Relaxed structures: P-3m1 MgBr2(0001) on P-3m1 MgAl2C2(0001)

7 cells of MgBr2(0001) on 9 of MgAl2C2(0001), with [1-540] along [11-20]; the film is strained by −0.2% and −0.2% in the plane and +0.6% along its normal. The learned potential PET-MAD placed the film on the substrate, for up to three pairs of terminations. DFT then relaxed up to 6 Å on each side of the interface, with the rest of the substrate held and the rest of the film rigid, and the same atoms of each slab alone.

The interface (72 Al, 42 Br, 72 C and 57 Mg atoms), relaxed in r2SCAN+rVV10:
243
Lattice="10.0986 0 0 -5.0493 8.7457 0 0 0 53.76" pbc="T T F"
Al 1.682 0.975 6.858
Al 5.049 0.975 6.858
Al 8.415 0.975 6.858
Al -0.001 3.891 6.858
Al 3.365 3.891 6.858
Al 6.732 3.891 6.858
Al -1.684 6.806 6.858
Al 1.682 6.806 6.858
Al 5.049 6.806 6.858
C 0 1.946 7.289
C 3.366 1.946 7.289
C 6.732 1.946 7.289
C -1.683 4.861 7.289
C 1.683 4.861 7.289
C 5.049 4.861 7.289
C -3.367 7.776 7.289
C 0 7.776 7.289
C 3.366 7.776 7.289
Mg 0.001 0.004 8.875
Mg 3.367 0.004 8.875
Mg 6.733 0.004 8.875
Mg -1.682 2.919 8.875
Mg 1.684 2.919 8.875
Mg 5.05 2.919 8.875
Mg -3.365 5.834 8.875
Mg 0.001 5.834 8.875
Mg 3.367 5.834 8.875
C 1.684 0.973 10.431
C 5.05 0.973 10.431
C 8.416 0.973 10.431
C 0.001 3.888 10.431
C 3.367 3.888 10.431
C 6.733 3.888 10.431
C -1.682 6.803 10.431
C 1.684 6.803 10.431
C 5.05 6.803 10.431
Al -0.001 1.945 10.892
Al 3.366 1.945 10.892
Al 6.732 1.945 10.892
Al -1.684 4.86 10.892
Al 1.682 4.86 10.892
Al 5.049 4.86 10.892
Al -3.367 7.775 10.892
Al -0.001 7.775 10.892
Al 3.366 7.775 10.892
Al 1.683 0.972 12.624
Al 5.049 0.972 12.624
Al 8.415 0.972 12.624
Al 0 3.887 12.624
Al 3.366 3.887 12.624
Al 6.732 3.887 12.624
Al -1.683 6.802 12.624
Al 1.683 6.802 12.624
Al 5.049 6.802 12.624
C 0 1.944 13.088
C 3.366 1.944 13.088
C 6.732 1.944 13.088
C -1.683 4.859 13.088
C 1.683 4.859 13.088
C 5.049 4.859 13.088
C -3.366 7.774 13.088
C 0 7.774 13.088
C 3.366 7.774 13.088
Mg 0 0 14.642
Mg 3.366 0 14.642
Mg 6.732 0 14.642
Mg -1.683 2.915 14.642
Mg 1.683 2.915 14.642
Mg 5.049 2.915 14.642
Mg -3.366 5.83 14.642
Mg 0 5.83 14.642
Mg 3.366 5.83 14.642
C 1.683 0.972 16.195
C 5.049 0.972 16.195
C 8.415 0.972 16.195
C 0 3.887 16.195
C 3.366 3.887 16.195
C 6.732 3.887 16.195
C -1.683 6.802 16.195
C 1.683 6.802 16.195
C 5.049 6.802 16.195
Al 0 1.944 16.66
Al 3.366 1.944 16.66
Al 6.732 1.944 16.66
Al -1.683 4.859 16.66
Al 1.683 4.859 16.66
Al 5.049 4.859 16.66
Al -3.366 7.774 16.66
Al 0 7.774 16.66
Al 3.366 7.774 16.66
Al 1.683 0.972 18.384
Al 5.049 0.972 18.384
Al 8.415 0.972 18.384
Al 0 3.887 18.384
Al 3.366 3.887 18.384
Al 6.732 3.887 18.384
Al -1.683 6.802 18.384
Al 1.683 6.802 18.384
Al 5.049 6.802 18.384
C 0 1.944 18.848
C 3.366 1.944 18.848
C 6.732 1.944 18.848
C -1.683 4.859 18.848
C 1.683 4.859 18.848
C 5.049 4.859 18.848
C -3.366 7.774 18.848
C 0 7.774 18.848
C 3.366 7.774 18.848
Mg 0 0 20.402
Mg 3.366 0 20.402
Mg 6.732 0 20.402
Mg -1.683 2.915 20.402
Mg 1.683 2.915 20.402
Mg 5.049 2.915 20.402
Mg -3.366 5.83 20.402
Mg 0 5.83 20.402
Mg 3.366 5.83 20.402
C 1.683 0.972 21.955
C 5.049 0.972 21.955
C 8.415 0.972 21.955
C 0 3.887 21.955
C 3.366 3.887 21.955
C 6.732 3.887 21.955
C -1.683 6.802 21.955
C 1.683 6.802 21.955
C 5.049 6.802 21.955
Al 0 1.944 22.42
Al 3.366 1.944 22.42
Al 6.732 1.944 22.42
Al -1.683 4.859 22.42
Al 1.683 4.859 22.42
Al 5.049 4.859 22.42
Al -3.366 7.774 22.42
Al 0 7.774 22.42
Al 3.366 7.774 22.42
Al 1.683 0.972 24.149
Al 5.049 0.971 24.149
Al 8.416 0.972 24.149
Al 0.001 3.887 24.149
Al 3.367 3.886 24.149
Al 6.732 3.887 24.149
Al -1.684 6.802 24.149
Al 1.683 6.802 24.149
Al 5.05 6.803 24.149
C 0 1.944 24.612
C 3.366 1.943 24.612
C 6.732 1.944 24.612
C -1.683 4.859 24.612
C 1.683 4.859 24.609
C 5.049 4.859 24.612
C -3.367 7.775 24.612
C -0.001 7.774 24.61
C 3.366 7.775 24.609
Mg 0 0.003 26.17
Mg 6.734 -0.001 26.167
Mg -1.68 2.919 26.171
Mg 1.687 2.915 26.17
Mg 5.051 2.912 26.172
Mg -0.001 5.831 26.167
Mg 3.366 5.83 26.166
Mg 6.729 5.83 26.172
Mg -1.684 8.743 26.17
C 3.363 3.885 27.749
C 1.685 6.802 27.731
C 1.684 0.971 27.76
C 5.055 0.974 27.752
C 8.421 0.969 27.751
C -0.003 3.89 27.751
C 6.734 3.887 27.76
C -1.681 6.806 27.752
C 5.051 6.797 27.751
Al 0.001 1.945 28.171
Al 3.368 1.943 28.171
Al 6.738 1.943 28.171
Al -1.683 4.862 28.174
Al 1.682 4.861 28.16
Al 5.048 4.856 28.172
Al -3.366 7.773 28.171
Al 0.004 7.775 28.162
Al 3.367 7.771 28.161
Br 3.736 0.498 31.591
Br 7.343 1.753 31.583
Br 0.866 2.998 31.587
Br 4.473 4.26 31.586
Br -2.02 5.495 31.584
Br 1.58 6.75 31.599
Br 5.188 8.008 31.588
Mg 1.581 0.921 33.09
Mg 5.188 2.169 33.083
Mg -1.303 3.419 33.082
Mg 2.303 4.67 33.091
Mg 5.91 5.919 33.084
Mg -0.58 7.166 33.093
Mg 3.023 8.416 33.091
Br 5.91 0.09 34.596
Br -0.587 1.339 34.592
Br 3.029 2.589 34.592
Br 6.632 3.835 34.59
Br 0.137 5.08 34.596
Br 3.749 6.334 34.595
Br -2.746 7.579 34.592
Br 3.744 0.505 37.931
Br 7.351 1.754 37.931
Br 0.859 3.004 37.931
Br 4.466 4.253 37.931
Br -2.026 5.502 37.931
Br 1.58 6.752 37.931
Br 5.187 8.001 37.931
Mg 1.581 0.922 39.431
Mg 5.187 2.171 39.431
Mg -1.305 3.421 39.431
Mg 2.302 4.67 39.431
Mg 5.908 5.92 39.431
Mg -0.583 7.169 39.431
Mg 3.023 8.418 39.431
Br 5.908 0.089 40.932
Br -0.584 1.338 40.932
Br 3.022 2.587 40.932
Br 6.629 3.837 40.932
Br 0.137 5.086 40.932
Br 3.744 6.335 40.932
Br -2.748 7.585 40.932
Br 3.741 0.501 44.24
Br 7.348 1.751 44.24
Br 0.856 3 44.24
Br 4.463 4.249 44.24
Br -2.03 5.499 44.24
Br 1.577 6.748 44.24
Br 5.184 7.998 44.24
Mg 1.575 0.919 45.74
Mg 5.182 2.168 45.74
Mg -1.31 3.417 45.74
Mg 2.296 4.667 45.74
Mg 5.903 5.916 45.74
Mg -0.589 7.165 45.74
Mg 3.018 8.415 45.74
Br 5.905 0.086 47.248
Br -0.587 1.336 47.248
Br 3.019 2.585 47.248
Br 6.626 3.834 47.248
Br 0.134 5.084 47.248
Br 3.741 6.333 47.248
Br -2.751 7.582 47.248

The strained slab of P-3m1 MgBr2(0001) alone (42 Br and 21 Mg atoms), relaxed in r2SCAN+rVV10:
63
Lattice="10.0986 0 0 -5.0493 8.7457 0 0 0 28.8" pbc="T T F"
Br 3.745 0.497 6.589
Br 7.351 1.748 6.589
Br 0.859 2.996 6.59
Br 4.466 4.246 6.589
Br -2.026 5.495 6.589
Br 1.58 6.744 6.589
Br 5.189 7.995 6.59
Mg 1.581 0.917 8.097
Mg 5.186 2.167 8.096
Mg -1.307 3.416 8.095
Mg 2.301 4.665 8.096
Mg 5.907 5.915 8.096
Mg -0.585 7.164 8.096
Mg 3.022 8.414 8.096
Br 5.909 0.081 9.597
Br -0.582 1.331 9.596
Br 3.024 2.581 9.598
Br 6.63 3.83 9.597
Br 0.138 5.078 9.597
Br 3.746 6.328 9.597
Br -2.747 7.577 9.597
Br 3.743 0.501 12.894
Br 7.35 1.75 12.894
Br 0.858 3 12.894
Br 4.465 4.249 12.894
Br -2.027 5.498 12.894
Br 1.579 6.748 12.894
Br 5.186 7.997 12.894
Mg 1.579 0.918 14.395
Mg 5.186 2.167 14.395
Mg -1.306 3.417 14.395
Mg 2.301 4.666 14.395
Mg 5.907 5.915 14.395
Mg -0.585 7.165 14.395
Mg 3.022 8.414 14.395
Br 5.907 0.085 15.896
Br -0.585 1.334 15.896
Br 3.021 2.583 15.896
Br 6.628 3.833 15.896
Br 0.136 5.082 15.896
Br 3.743 6.332 15.896
Br -2.749 7.581 15.896
Br 3.74 0.497 19.203
Br 7.347 1.747 19.203
Br 0.855 2.996 19.203
Br 4.461 4.245 19.203
Br -2.031 5.495 19.203
Br 1.576 6.744 19.203
Br 5.183 7.994 19.203
Mg 1.574 0.914 20.703
Mg 5.181 2.164 20.703
Mg -1.312 3.413 20.703
Mg 2.295 4.663 20.703
Mg 5.902 5.912 20.703
Mg -0.59 7.161 20.703
Mg 3.017 8.411 20.703
Br 5.904 0.082 22.211
Br -0.588 1.332 22.211
Br 3.018 2.581 22.211
Br 6.625 3.83 22.211
Br 0.133 5.08 22.211
Br 3.74 6.329 22.211
Br -2.752 7.579 22.211
